Relaxed structures from a DFT study of these cases:
- Rh on Ni's site in NiAl (Pm-3m)
- Rh on Al's site in NiAl (Pm-3m)

They can include metastable forms and reference structures, such as a clean host or a free molecule. Learned potentials proposed many of the starting structures, and made any amorphous part.

A periodic cell (Al108Ni107Rh), relaxed in r2SCAN:
216
Lattice="8.5921 8.5921 8.5921 -8.5921 8.5921 -8.5921 -8.5921 -8.5921 8.5921" pbc="T T T"
Al -7.135 7.135 -7.135
Ni -8.592 5.719 -5.719
Ni -5.72 5.72 -5.72
Ni -5.719 8.592 -5.719
Al -10.025 4.293 -4.293
Al -7.159 4.293 -4.293
Al -4.296 4.296 -4.296
Al -7.159 7.159 -4.294
Al -4.293 7.159 -4.293
Al -4.293 10.025 -4.293
Ni -11.455 2.864 -2.864
Ni -8.592 2.863 -2.863
Ni -5.729 2.864 -2.864
Ni -2.872 2.872 -2.872
Ni -8.592 5.727 -2.862
Ni -5.729 5.729 -2.863
Ni -2.864 5.729 -2.864
Ni -5.727 8.592 -2.862
Ni -2.863 8.592 -2.863
Ni -2.864 11.455 -2.864
Al -1.457 1.457 -1.457
Al -12.886 1.433 -1.433
Al -10.025 1.431 -1.431
Al -7.159 1.431 -1.431
Al -4.298 1.433 -1.433
Al -10.023 4.296 -1.431
Al -7.161 4.296 -1.431
Al -4.299 4.299 -1.433
Al -1.433 4.298 -1.433
Al -7.161 7.161 -1.433
Al -4.296 7.161 -1.431
Al -1.431 7.159 -1.431
Al -4.296 10.023 -1.431
Al -1.431 10.025 -1.431
Al -1.433 12.886 -1.433
Ni -14.322 0 0
Ni -11.463 0 0
Ni -8.592 0 0
Ni -5.722 0 0
Ni -2.863 0 0
Rh 0 0 0
Ni -11.454 2.865 0
Ni -8.592 2.862 0
Ni -5.73 2.865 0
Ni -2.873 2.873 0
Ni 0 2.863 0
Ni -8.592 5.73 0
Ni -5.729 5.729 0
Ni -2.865 5.73 0
Ni 0 5.722 0
Ni -5.73 8.592 0
Ni -2.862 8.592 0
Ni 0 8.592 0
Ni -2.865 11.454 0
Ni 0 11.463 0
Ni 0 14.322 0
Al -12.886 -1.433 1.433
Al -10.025 -1.431 1.431
Al -7.159 -1.431 1.431
Al -4.298 -1.433 1.433
Al -12.886 1.433 1.433
Al -10.025 1.431 1.431
Al -7.159 1.431 1.431
Al -4.298 1.433 1.433
Al -10.023 4.296 1.431
Al -7.161 4.296 1.431
Al -4.299 4.299 1.433
Al -1.433 4.298 1.433
Al 1.433 4.298 1.433
Al -7.161 7.161 1.433
Al -4.296 7.161 1.431
Al -1.431 7.159 1.431
Al 1.431 7.159 1.431
Al -4.296 10.023 1.431
Al -1.431 10.025 1.431
Al 1.431 10.025 1.431
Al -1.433 12.886 1.433
Al 1.433 12.886 1.433
Al -1.457 -1.457 1.457
Al -1.457 1.457 1.457
Al 1.457 1.457 1.457
Ni -11.455 -2.864 2.864
Ni -8.592 -2.863 2.863
Ni -5.729 -2.864 2.864
Ni -2.872 -2.872 2.872
Ni -11.454 0 2.865
Ni -8.592 0 2.862
Ni -5.73 0 2.865
Ni -2.873 0 2.873
Ni 0 0 2.863
Ni -11.455 2.864 2.864
Ni -8.592 2.863 2.863
Ni -5.729 2.864 2.864
Ni -2.872 2.872 2.872
Ni 0 2.873 2.873
Ni 2.872 2.872 2.872
Ni -8.592 5.727 2.862
Ni -5.729 5.729 2.863
Ni -2.864 5.729 2.864
Ni 0 5.73 2.865
Ni 2.864 5.729 2.864
Ni -5.727 8.592 2.862
Ni -2.863 8.592 2.863
Ni 0 8.592 2.862
Ni 2.863 8.592 2.863
Ni -2.864 11.455 2.864
Ni 0 11.454 2.865
Ni 2.864 11.455 2.864
Al -10.025 -4.293 4.293
Al -7.159 -4.293 4.293
Al -4.296 -4.296 4.296
Al -10.023 -1.431 4.296
Al -7.161 -1.431 4.296
Al -4.299 -1.433 4.299
Al -1.433 -1.433 4.298
Al -10.023 1.431 4.296
Al -7.161 1.431 4.296
Al -4.299 1.433 4.299
Al -1.433 1.433 4.298
Al 1.433 1.433 4.298
Al -10.025 4.293 4.293
Al -7.159 4.293 4.293
Al -4.296 4.296 4.296
Al -1.433 4.299 4.299
Al 1.433 4.299 4.299
Al 4.296 4.296 4.296
Al -7.159 7.159 4.294
Al -4.293 7.159 4.293
Al -1.431 7.161 4.296
Al 1.431 7.161 4.296
Al 4.293 7.159 4.293
Al -4.293 10.025 4.293
Al -1.431 10.023 4.296
Al 1.431 10.023 4.296
Al 4.293 10.025 4.293
Ni -8.592 -5.719 5.719
Ni -5.72 -5.72 5.72
Ni -8.592 -2.862 5.727
Ni -5.729 -2.863 5.729
Ni -2.864 -2.864 5.729
Ni -8.592 0 5.73
Ni -5.729 0 5.729
Ni -2.865 0 5.73
Ni 0 0 5.722
Ni -8.592 2.862 5.727
Ni -5.729 2.863 5.729
Ni -2.864 2.864 5.729
Ni 0 2.865 5.73
Ni 2.864 2.864 5.729
Ni -8.592 5.719 5.719
Ni -5.72 5.72 5.72
Ni -2.863 5.729 5.729
Ni 0 5.729 5.729
Ni 2.863 5.729 5.729
Ni 5.72 5.72 5.72
Ni -5.719 8.592 5.719
Ni -2.862 8.592 5.727
Ni 0 8.592 5.73
Ni 2.862 8.592 5.727
Ni 5.719 8.592 5.719
Al -7.135 -7.135 7.135
Al -7.135 7.135 7.135
Al 7.135 7.135 7.135
Al -7.159 -4.294 7.159
Al -4.293 -4.293 7.159
Al -7.161 -1.433 7.161
Al -4.296 -1.431 7.161
Al -1.431 -1.431 7.159
Al -7.161 1.433 7.161
Al -4.296 1.431 7.161
Al -1.431 1.431 7.159
Al 1.431 1.431 7.159
Al -7.159 4.294 7.159
Al -4.293 4.293 7.159
Al -1.431 4.296 7.161
Al 1.431 4.296 7.161
Al 4.293 4.293 7.159
Al -4.294 7.159 7.159
Al -1.433 7.161 7.161
Al 1.433 7.161 7.161
Al 4.294 7.159 7.159
Ni -5.719 -5.719 8.592
Ni -5.727 -2.862 8.592
Ni -2.863 -2.863 8.592
Ni -5.73 0 8.592
Ni -2.862 0 8.592
Ni 0 0 8.592
Ni -5.727 2.862 8.592
Ni -2.863 2.863 8.592
Ni 0 2.862 8.592
Ni 2.863 2.863 8.592
Ni -5.719 5.719 8.592
Ni -2.862 5.727 8.592
Ni 0 5.73 8.592
Ni 2.862 5.727 8.592
Ni 5.719 5.719 8.592
Al -4.293 -4.293 10.025
Al -4.296 -1.431 10.023
Al -1.431 -1.431 10.025
Al -4.296 1.431 10.023
Al -1.431 1.431 10.025
Al 1.431 1.431 10.025
Al -4.293 4.293 10.025
Al -1.431 4.296 10.023
Al 1.431 4.296 10.023
Al 4.293 4.293 10.025
Ni -2.864 -2.864 11.455
Ni -2.865 0 11.454
Ni 0 0 11.463
Ni -2.864 2.864 11.455
Ni 0 2.865 11.454
Ni 2.864 2.864 11.455
Al -1.433 -1.433 12.886
Al -1.433 1.433 12.886
Al 1.433 1.433 12.886
Ni 0 0 14.322

A periodic cell (Al107Ni108Rh), relaxed in r2SCAN:
216
Lattice="8.5921 8.5921 8.5921 -8.5921 8.5921 -8.5921 -8.5921 -8.5921 8.5921" pbc="T T T"
Al -7.16 7.25 -7.16
Ni -8.585 5.735 -5.735
Ni -5.735 5.735 -5.735
Ni -5.67 8.534 -5.67
Al -7.16 4.297 -4.296
Al -7.16 7.147 -4.283
Al -4.284 7.148 -4.284
Al -4.283 10.024 -4.283
Ni -8.592 2.864 -2.864
Ni -5.729 2.864 -2.864
Ni -8.593 5.718 -2.854
Ni -5.727 5.718 -2.854
Ni -2.864 5.728 -2.864
Ni -5.735 8.599 -2.871
Ni -2.854 8.591 -2.854
Ni -2.854 11.457 -2.854
Al -10.025 1.432 -1.433
Al -7.16 1.432 -1.431
Al -4.295 1.432 -1.433
Al -10.026 4.292 -1.428
Al -7.16 4.29 -1.426
Al -4.294 4.292 -1.428
Al -1.444 4.308 -1.444
Al -7.16 7.16 -1.433
Al -4.3 7.164 -1.434
Al -1.428 7.158 -1.428
Al -4.296 10.024 -1.433
Al -1.426 10.024 -1.426
Al -1.428 12.89 -1.428
Ni -0.058 2.923 -0.058
Ni -11.463 0.007 0.007
Ni -8.599 0.004 0.004
Ni -5.721 0.004 0.004
Ni -2.857 0.007 0.007
Ni -11.463 2.857 0.007
Ni -8.599 2.86 0.004
Ni -5.721 2.86 0.004
Ni -2.857 2.857 0.007
Ni -8.592 5.728 0
Ni -5.729 5.728 0
Ni -2.874 5.738 -0.001
Ni 0.007 5.721 0.007
Ni -5.732 8.596 -0.007
Ni -2.864 8.593 0
Ni 0.004 8.585 0.004
Ni -2.864 11.456 0
Ni 0.004 11.463 0.004
Ni 0.007 14.327 0.007
Al -10.025 -1.433 1.432
Al -7.16 -1.431 1.432
Al -4.295 -1.433 1.432
Al -12.978 1.432 1.432
Al -10.036 1.432 1.432
Al -7.16 1.432 1.432
Al -4.284 1.432 1.432
Al -1.342 1.432 1.432
Rh 1.432 1.432 1.432
Al 1.432 4.206 1.432
Al -10.025 4.297 1.432
Al -7.16 4.295 1.432
Al -4.295 4.297 1.432
Al -1.445 4.309 1.432
Al 1.432 7.148 1.432
Al -7.16 7.162 1.432
Al -4.302 7.166 1.432
Al -1.433 7.159 1.432
Al -4.298 10.024 1.432
Al -1.431 10.024 1.432
Al 1.432 10.024 1.432
Al -1.433 12.889 1.432
Al 1.432 12.9 1.432
Ni -8.592 -2.864 2.864
Ni -5.729 -2.864 2.864
Ni -0.058 -0.058 2.923
Ni -11.463 0.007 2.857
Ni -8.599 0.004 2.86
Ni -5.721 0.004 2.86
Ni -2.857 0.007 2.857
Ni -11.463 2.857 2.857
Ni -8.599 2.86 2.86
Ni -5.721 2.86 2.86
Ni -2.857 2.857 2.857
Ni -0.058 2.923 2.923
Ni 2.923 2.923 2.923
Ni -8.592 5.728 2.864
Ni -5.729 5.728 2.864
Ni -2.874 5.738 2.865
Ni 0.007 5.721 2.857
Ni 2.857 5.721 2.857
Ni -5.732 8.596 2.871
Ni -2.864 8.593 2.864
Ni 0.004 8.585 2.86
Ni 2.86 8.585 2.86
Ni -2.864 11.456 2.864
Ni 0.004 11.463 2.86
Ni 2.86 11.463 2.86
Al 1.432 1.432 4.206
Al -7.16 -4.296 4.297
Al -10.026 -1.428 4.292
Al -7.16 -1.426 4.29
Al -4.294 -1.428 4.292
Al -1.444 -1.444 4.308
Al -10.025 1.432 4.297
Al -7.16 1.432 4.295
Al -4.295 1.432 4.297
Al -1.445 1.432 4.309
Al -10.026 4.292 4.292
Al -7.16 4.29 4.29
Al -4.294 4.292 4.292
Al -1.444 4.308 4.308
Al 1.432 4.309 4.309
Al 4.308 4.308 4.308
Al -7.16 7.16 4.297
Al -4.3 7.164 4.298
Al -1.428 7.158 4.292
Al 1.432 7.159 4.297
Al 4.292 7.158 4.292
Al -4.296 10.024 4.297
Al -1.426 10.024 4.29
Al 1.432 10.024 4.295
Al 4.29 10.024 4.29
Al -1.428 12.89 4.292
Al 4.292 12.89 4.292
Ni -8.585 -5.735 5.735
Ni -5.735 -5.735 5.735
Ni -8.593 -2.854 5.718
Ni -5.727 -2.854 5.718
Ni -2.864 -2.864 5.728
Ni -8.592 0 5.728
Ni -5.729 0 5.728
Ni -2.874 -0.001 5.738
Ni 0.007 0.007 5.721
Ni -8.592 2.864 5.728
Ni -5.729 2.864 5.728
Ni -2.874 2.865 5.738
Ni 0.007 2.857 5.721
Ni 2.857 2.857 5.721
Ni -8.593 5.718 5.718
Ni -5.727 5.718 5.718
Ni -2.864 5.728 5.728
Ni -0.001 5.738 5.738
Ni 2.865 5.738 5.738
Ni 5.728 5.728 5.728
Ni -5.735 8.599 5.735
Ni -2.854 8.591 5.718
Ni 0 8.593 5.728
Ni 2.864 8.593 5.728
Ni 5.718 8.591 5.718
Ni -2.854 11.457 5.718
Ni 5.718 11.457 5.718
Al -7.16 -4.283 7.147
Al -4.284 -4.284 7.148
Al 1.432 1.432 7.148
Al -7.16 7.147 7.147
Al -4.284 7.148 7.148
Al 7.148 7.148 7.148
Al -4.283 10.024 7.147
Al 7.147 10.024 7.147
Al -7.16 -7.16 7.25
Al -7.16 -1.433 7.16
Al -4.3 -1.434 7.164
Al -1.428 -1.428 7.158
Al -7.16 1.432 7.162
Al -4.302 1.432 7.166
Al -1.433 1.432 7.159
Al -7.16 4.297 7.16
Al -4.3 4.298 7.164
Al -1.428 4.292 7.158
Al 1.432 4.297 7.159
Al 4.292 4.292 7.158
Al -1.434 7.164 7.164
Al 1.432 7.166 7.166
Al 4.298 7.164 7.164
Ni -5.67 -5.67 8.534
Ni -5.67 8.534 8.534
Ni 8.534 8.534 8.534
Ni -5.735 -2.871 8.599
Ni -2.854 -2.854 8.591
Ni -5.732 -0.007 8.596
Ni -2.864 0 8.593
Ni 0.004 0.004 8.585
Ni -5.732 2.871 8.596
Ni -2.864 2.864 8.593
Ni 0.004 2.86 8.585
Ni 2.86 2.86 8.585
Ni -5.735 5.735 8.599
Ni -2.854 5.718 8.591
Ni 0 5.728 8.593
Ni 2.864 5.728 8.593
Ni 5.718 5.718 8.591
Al -4.283 -4.283 10.024
Al -4.296 -1.433 10.024
Al -1.426 -1.426 10.024
Al -4.298 1.432 10.024
Al -1.431 1.432 10.024
Al 1.432 1.432 10.024
Al -4.296 4.297 10.024
Al -1.426 4.29 10.024
Al 1.432 4.295 10.024
Al 4.29 4.29 10.024
Al -4.283 7.147 10.024
Al 7.147 7.147 10.024
Ni -2.854 -2.854 11.457
Ni -2.864 0 11.456
Ni 0.004 0.004 11.463
Ni -2.864 2.864 11.456
Ni 0.004 2.86 11.463
Ni 2.86 2.86 11.463
Ni -2.854 5.718 11.457
Ni 5.718 5.718 11.457
Al -1.428 -1.428 12.89
Al -1.433 1.432 12.889
Al 1.432 1.432 12.9
Al -1.428 4.292 12.89
Al 4.292 4.292 12.89
Ni 0.007 0.007 14.327
